Relaxed crystal structures

La2SeCl2F2 (R-3m), relaxed in r2SCAN+rVV10:
{"group": "R-3m", "cell": {"a": 4.191, "c": 31.081}, "sites": [["La", "6c", 0, 0, 0.2667], ["Se", "3a", 0, 0, 0], ["Cl", "6c", 0, 0, 0.1225], ["F", "6c", 0, 0, 0.4005]]}

LaSI (R-3m), relaxed in r2SCAN+rVV10:
{"group": "R-3m", "cell": {"a": 4.718, "c": 32.827}, "sites": [["La", "6c", 0, 0, 0.111], ["S", "6c", 0, 0, 0.1989], ["I", "6c", 0, 0, 0.3833]]}

KLaCd2S4 (R-3m), relaxed in r2SCAN+rVV10:
{"group": "R-3m", "cell": {"a": 4.205, "c": 42.212}, "sites": [["La", "3a", 0, 0, 0], ["K", "3b", 0, 0, 0.5], ["Cd", "6c", 0, 0, 0.2379], ["S", "6c", 0, 0, 0.2975], ["S", "6c", 0, 0, 0.1172]]}

CsLaCd2S4 (R-3m), relaxed in r2SCAN+rVV10:
{"group": "R-3m", "cell": {"a": 4.231, "c": 44.342}, "sites": [["La", "3a", 0, 0, 0], ["Cs", "3b", 0, 0, 0.5], ["Cd", "6c", 0, 0, 0.2428], ["S", "6c", 0, 0, 0.2996], ["S", "6c", 0, 0, 0.1106]]}

TlLaCd2S4 (R-3m), relaxed in r2SCAN+rVV10:
{"group": "R-3m", "cell": {"a": 4.208, "c": 42.389}, "sites": [["La", "3a", 0, 0, 0], ["Tl", "3b", 0, 0, 0.5], ["Cd", "6c", 0, 0, 0.2382], ["S", "6c", 0, 0, 0.2977], ["S", "6c", 0, 0, 0.1162]]}

La2CdS2I4 (R-3m), relaxed in r2SCAN+rVV10:
{"group": "R-3m", "cell": {"a": 4.594, "c": 53.028}, "sites": [["Cd", "3b", 0, 0, 0.5], ["La", "6c", 0, 0, 0.3691], ["S", "6c", 0, 0, 0.3136], ["I", "6c", 0, 0, 0.0746], ["I", "6c", 0, 0, 0.1962]]}

LaCdS2I (R-3m), relaxed in r2SCAN+rVV10:
{"group": "R-3m", "cell": {"a": 4.564, "c": 53.865}, "sites": [["La", "6c", 0, 0, 0.2976], ["Cd", "6c", 0, 0, 0.1092], ["S", "6c", 0, 0, 0.3523], ["S", "6c", 0, 0, 0.0656], ["I", "6c", 0, 0, 0.198]]}

LaAgSeI2 (R-3m), relaxed in r2SCAN+rVV10:
{"group": "R-3m", "cell": {"a": 4.762, "c": 54.814}, "sites": [["La", "6c", 0, 0, 0.3699], ["Ag", "6c", 0, 0, 0.1491], ["Se", "6c", 0, 0, 0.3136], ["I", "6c", 0, 0, 0.0727], ["I", "6c", 0, 0, 0.2018]]}

LaAgSI2 (R-3m), relaxed in r2SCAN+rVV10:
{"group": "R-3m", "cell": {"a": 4.648, "c": 54.961}, "sites": [["La", "6c", 0, 0, 0.3672], ["Ag", "6c", 0, 0, 0.1509], ["S", "6c", 0, 0, 0.3142], ["I", "6c", 0, 0, 0.0709], ["I", "6c", 0, 0, 0.203]]}

La2SeF4 (R-3m), relaxed in r2SCAN+rVV10:
{"group": "R-3m", "cell": {"a": 4.169, "c": 23.183}, "sites": [["Se", "3a", 0, 0, 0], ["La", "6c", 0, 0, 0.2429], ["F", "6c", 0, 0, 0.4321], ["F", "6c", 0, 0, 0.1388]]}
